Relaxed structures from a DFT study of interstitial Zn in GeSi3 (P-4m2)

They can include metastable forms and reference structures, such as a clean host or a free molecule. Learned potentials proposed many of the starting structures, and made any amorphous part.

A periodic cell (Ge12Si36Zn, charge +1, net moment 1 μB), relaxed in HSE06:
49
Lattice="-3.8855 -7.7711 -5.4926 3.8855 -7.7711 5.4926 -7.7711 3.8855 5.4926" pbc="T T T"
Zn -3.908 -7.769 -2.743
Si -5.844 -5.817 -2.742
Si -1.952 -11.656 -1.411
Si -5.819 -3.879 -1.403
Si -1.958 -3.889 -1.431
Si -5.925 -7.776 -1.339
Si -1.875 -7.767 -1.347
Ge -3.879 -11.659 0.009
Ge -7.769 -3.885 -0.011
Ge -3.875 -3.883 0
Ge -3.897 -7.773 0.061
Si -0.005 -13.524 1.329
Si -0.001 -2.014 1.332
Si -3.882 -9.734 1.419
Si 0.005 -9.717 1.417
Si -7.77 -5.803 1.409
Si -3.882 -5.804 1.412
Si 0.003 -5.827 1.419
Si -7.76 -1.948 1.384
Si -3.89 -1.946 1.392
Si -5.826 -9.711 2.744
Si -9.708 -5.832 2.749
Si -5.823 -5.821 2.744
Si -5.825 -1.952 2.743
Si -9.7 -1.932 2.73
Si -1.938 -9.711 2.754
Si -1.94 -5.831 2.754
Si 1.94 -5.831 2.762
Si -1.955 -1.962 2.75
Si -5.809 -11.657 4.059
Si -5.794 -7.767 4.058
Si -1.937 -7.773 4.085
Si 1.914 -7.78 4.075
Si -5.813 -3.886 4.083
Si -1.933 -3.896 4.092
Si -5.817 -0.003 4.057
Ge -7.749 -7.691 5.428
Ge -7.769 -0.078 5.429
Ge -3.877 -7.773 5.492
Ge -0.004 -7.778 5.499
Ge -3.878 -3.889 5.496
Ge -7.701 -3.885 5.55
Ge -3.971 -0.007 5.577
Si -3.881 -5.834 6.884
Si -0.003 -5.839 6.882
Si -3.894 -1.974 6.919
Si -5.815 -5.834 8.232
Si -1.94 -5.828 8.227
Ge -3.884 -3.882 10.927

A periodic cell (Ge12Si36Zn), relaxed in HSE06:
49
Lattice="-3.8855 -7.7711 -5.4926 3.8855 -7.7711 5.4926 -7.7711 3.8855 5.4926" pbc="T T T"
Zn -3.91 -7.771 -2.752
Si -1.941 -9.718 -2.743
Si -5.84 -5.821 -2.74
Si -1.94 -11.65 -1.41
Si -1.893 -7.763 -1.356
Si -5.825 -3.883 -1.399
Si -1.946 -3.892 -1.436
Si -5.921 -7.781 -1.343
Ge -3.875 -11.654 0.004
Ge -7.775 -3.884 -0.004
Ge -3.869 -3.893 -0.008
Ge -3.903 -7.771 0.068
Si -0.001 -13.527 1.331
Si -0.001 -2.016 1.334
Si -3.884 -9.726 1.422
Si 0.006 -9.712 1.401
Si -7.778 -5.81 1.41
Si -3.882 -5.807 1.42
Si 0.008 -5.828 1.41
Si -3.889 -1.96 1.39
Si -7.763 -1.937 1.383
Si -5.825 -9.709 2.743
Si -5.824 -5.807 2.741
Si -5.823 -1.952 2.743
Si -1.955 -1.971 2.748
Si -9.698 -1.921 2.729
Si -1.934 -9.715 2.753
Si -1.933 -5.83 2.756
Si 1.935 -5.832 2.772
Si -5.796 -7.756 4.048
Si -5.816 -11.656 4.055
Si -1.928 -7.775 4.084
Si 1.92 -7.783 4.076
Si -5.824 -3.882 4.1
Si -1.94 -3.895 4.094
Si -5.813 -0.009 4.065
Ge -7.741 -7.694 5.431
Ge -7.764 -0.078 5.429
Ge -3.876 -7.77 5.479
Ge 0.004 -7.78 5.505
Ge -7.726 -3.879 5.547
Ge -3.884 -3.888 5.506
Ge -3.957 -0.01 5.576
Si -3.882 -5.838 6.887
Si 0.002 -5.833 6.881
Si -3.9 -1.969 6.927
Si -5.822 -5.84 8.232
Si -1.935 -5.834 8.229
Ge -3.881 -3.884 10.926

A periodic cell (Ge12Si36Zn, charge +2), relaxed in DD-RSH-CAM:
49
Lattice="-3.8855 -7.7711 -5.4926 3.8855 -7.7711 5.4926 -7.7711 3.8855 5.4926" pbc="T T T"
Si -1.942 -9.715 -2.734
Si -5.911 -5.837 -2.679
Si -1.946 -5.827 -2.695
Si -1.965 -11.667 -1.424
Si -5.827 -7.796 -1.392
Si -1.942 -7.79 -1.396
Si -5.805 -3.864 -1.414
Si -1.94 -3.863 -1.4
Ge -0.042 -11.622 0.004
Ge -7.765 -7.775 0.009
Ge -3.885 -7.767 0.003
Ge 0 -7.757 0.006
Ge -7.735 -3.91 0.003
Ge -3.881 -3.889 0.009
Ge -0.005 -3.887 0.011
Ge -0.036 -0.021 0.008
Si -3.863 -9.714 1.384
Si 0.009 -9.689 1.41
Si -7.79 -5.845 1.411
Si -3.863 -5.832 1.394
Si -0.009 -5.825 1.406
Si 0.011 -1.957 1.42
Si -3.858 -1.944 1.392
Si -0.089 -13.589 1.476
Si -7.686 -1.943 1.477
Si -5.827 -9.713 2.693
Si -1.939 -9.714 2.733
Si -5.819 -5.759 2.696
Si 1.932 -5.823 2.738
Si -1.934 -1.945 2.749
Si 1.937 -9.708 2.756
Si -1.941 -5.825 2.753
Si -5.741 -1.949 2.802
Si -5.826 -11.725 4.012
Si -5.837 -7.705 4.014
Si -1.919 -7.78 4.058
Si 1.926 -7.754 4.063
Si -5.822 -3.889 4.112
Si -1.938 -3.886 4.078
Si -5.828 -0.009 4.113
Zn -5.827 -9.72 5.503
Ge -3.849 -7.751 5.488
Ge 0 -7.777 5.496
Ge -3.869 -3.883 5.492
Ge -0.007 -3.883 5.49
Si -3.91 -5.815 6.899
Si -0.004 -5.827 6.873
Si -3.911 -1.948 6.891
Si -1.947 -5.905 8.194

A periodic cell (Ge12Si36Zn, charge +1, net moment 1 μB), relaxed in DD-RSH-CAM:
49
Lattice="-3.8855 -7.7711 -5.4926 3.8855 -7.7711 5.4926 -7.7711 3.8855 5.4926" pbc="T T T"
Zn -3.907 -7.768 -2.743
Si -5.846 -5.813 -2.743
Si -1.952 -11.658 -1.413
Si -5.822 -3.877 -1.404
Si -1.959 -3.887 -1.43
Si -5.935 -7.775 -1.337
Si -1.862 -7.767 -1.345
Ge -3.88 -11.658 0.007
Ge -7.771 -3.886 -0.009
Ge -3.878 -3.887 -0.001
Ge -3.895 -7.772 0.061
Si -0.004 -13.513 1.324
Si -0.001 -2.026 1.328
Si -3.882 -9.733 1.42
Si 0.006 -9.714 1.42
Si -7.768 -5.805 1.411
Si -3.881 -5.806 1.416
Si 0.004 -5.83 1.426
Si -7.759 -1.946 1.384
Si -3.891 -1.946 1.389
Si -5.826 -9.712 2.744
Si -9.705 -5.836 2.749
Si -5.822 -5.82 2.744
Si -5.824 -1.951 2.739
Si -1.96 -1.966 2.749
Si -9.695 -1.927 2.73
Si -1.939 -9.711 2.753
Si -1.941 -5.833 2.757
Si 1.942 -5.833 2.764
Si -5.809 -11.658 4.057
Si -5.794 -7.766 4.054
Si -1.939 -7.775 4.083
Si 1.917 -7.781 4.075
Si -5.81 -3.884 4.078
Si -1.936 -3.898 4.091
Si -5.82 -0.005 4.053
Ge -7.749 -7.682 5.425
Ge -7.77 -0.088 5.428
Ge -3.878 -7.77 5.491
Ge -0.004 -7.775 5.497
Ge -3.88 -3.889 5.498
Ge -7.693 -3.883 5.553
Ge -3.977 -0.009 5.578
Si -3.88 -5.833 6.889
Si -0.004 -5.837 6.883
Si -3.893 -1.974 6.923
Si -5.815 -5.834 8.233
Si -1.939 -5.829 8.229
Ge -3.883 -3.883 10.927

A periodic cell (Ge12Si36Zn), relaxed in DD-RSH-CAM:
49
Lattice="-3.8855 -7.7711 -5.4926 3.8855 -7.7711 5.4926 -7.7711 3.8855 5.4926" pbc="T T T"
Zn -3.911 -7.77 -2.753
Si -1.942 -9.718 -2.742
Si -5.839 -5.82 -2.739
Si -1.94 -11.65 -1.413
Si -1.886 -7.763 -1.355
Si -5.825 -3.882 -1.403
Si -1.946 -3.893 -1.443
Si -5.931 -7.78 -1.343
Ge -3.877 -11.653 0.004
Ge -7.778 -3.883 -0.007
Ge -3.867 -3.893 -0.006
Ge -3.904 -7.771 0.067
Si -0.004 -13.518 1.328
Si -0.002 -2.024 1.331
Si -3.883 -9.725 1.426
Si 0.005 -9.712 1.41
Si -7.779 -5.805 1.415
Si -3.883 -5.808 1.425
Si 0.008 -5.829 1.419
Si -3.889 -1.96 1.396
Si -7.763 -1.938 1.387
Si -5.824 -9.709 2.742
Si -5.825 -5.809 2.739
Si -5.824 -1.952 2.742
Si -1.954 -1.97 2.748
Si -9.699 -1.922 2.727
Si -1.936 -9.713 2.754
Si -1.934 -5.831 2.757
Si 1.935 -5.832 2.775
Si -5.82 -11.656 4.048
Si -5.788 -7.757 4.04
Si -1.927 -7.775 4.079
Si 1.918 -7.784 4.071
Si -5.825 -3.883 4.091
Si -1.942 -3.896 4.087
Si -5.807 -0.008 4.057
Ge -7.734 -7.684 5.426
Ge -7.761 -0.088 5.424
Ge -3.873 -7.77 5.481
Ge 0.003 -7.78 5.507
Ge -3.886 -3.889 5.506
Ge -7.72 -3.879 5.552
Ge -3.962 -0.011 5.586
Si -3.882 -5.838 6.893
Si 0.003 -5.833 6.885
Si -3.902 -1.974 6.935
Si -5.82 -5.841 8.231
Si -1.934 -5.833 8.228
Ge -3.883 -3.884 10.927

A periodic cell (Ge12Si36Zn, charge +1, atomic moments summing to 0.4 μB), relaxed in r2SCAN:
49
Lattice="-3.8855 -7.7711 -5.4926 3.8855 -7.7711 5.4926 -7.7711 3.8855 5.4926" pbc="T T T"
Si -1.965 -9.742 -2.746
Si -5.823 -5.828 -2.75
Si -1.955 -5.811 -2.731
Si -1.932 -11.666 -1.392
Si -5.821 -7.776 -1.428
Si -5.806 -3.883 -1.43
Si -1.93 -3.872 -1.393
Si -2.026 -7.784 -1.344
Ge -7.768 -3.888 -0.059
Ge -3.873 -11.668 0.013
Ge 0.004 -11.658 0.017
Ge -3.882 -3.891 -0.004
Ge -0.011 0.001 0.015
Ge -3.959 -7.776 0.073
Ge -0.013 -7.773 0.066
Si -7.773 -5.901 1.344
Si -7.777 -1.872 1.334
Si 0.001 -13.604 1.398
Si -3.893 -9.74 1.419
Si 0.007 -9.732 1.422
Si -3.883 -5.811 1.412
Si 0.001 -5.811 1.424
Si -3.873 -1.949 1.381
Si -0.014 -1.948 1.39
Si -1.942 -9.711 2.741
Zn -7.781 -3.878 2.743
Si -1.944 -1.955 2.749
Si -5.81 -1.931 2.733
Si -5.824 -9.716 2.77
Si -5.821 -5.841 2.755
Si -1.941 -5.82 2.755
Si 1.946 -5.83 2.762
Si -5.861 -11.666 4.084
Si -5.837 -7.773 4.096
Si -1.918 -7.77 4.064
Si 1.942 -7.773 4.093
Si -1.922 -3.886 4.097
Si -5.845 -0.001 4.069
Si -5.769 -3.885 4.15
Ge -3.865 -7.693 5.443
Ge -3.887 -0.073 5.436
Ge 0 -7.773 5.494
Ge -7.759 -0.007 5.503
Ge -3.822 -3.87 5.55
Si -3.878 -5.819 6.907
Si 0.007 -5.841 6.89
Si -3.878 -1.933 6.921
Si -5.82 -5.822 8.249
Si -1.93 -5.833 8.236
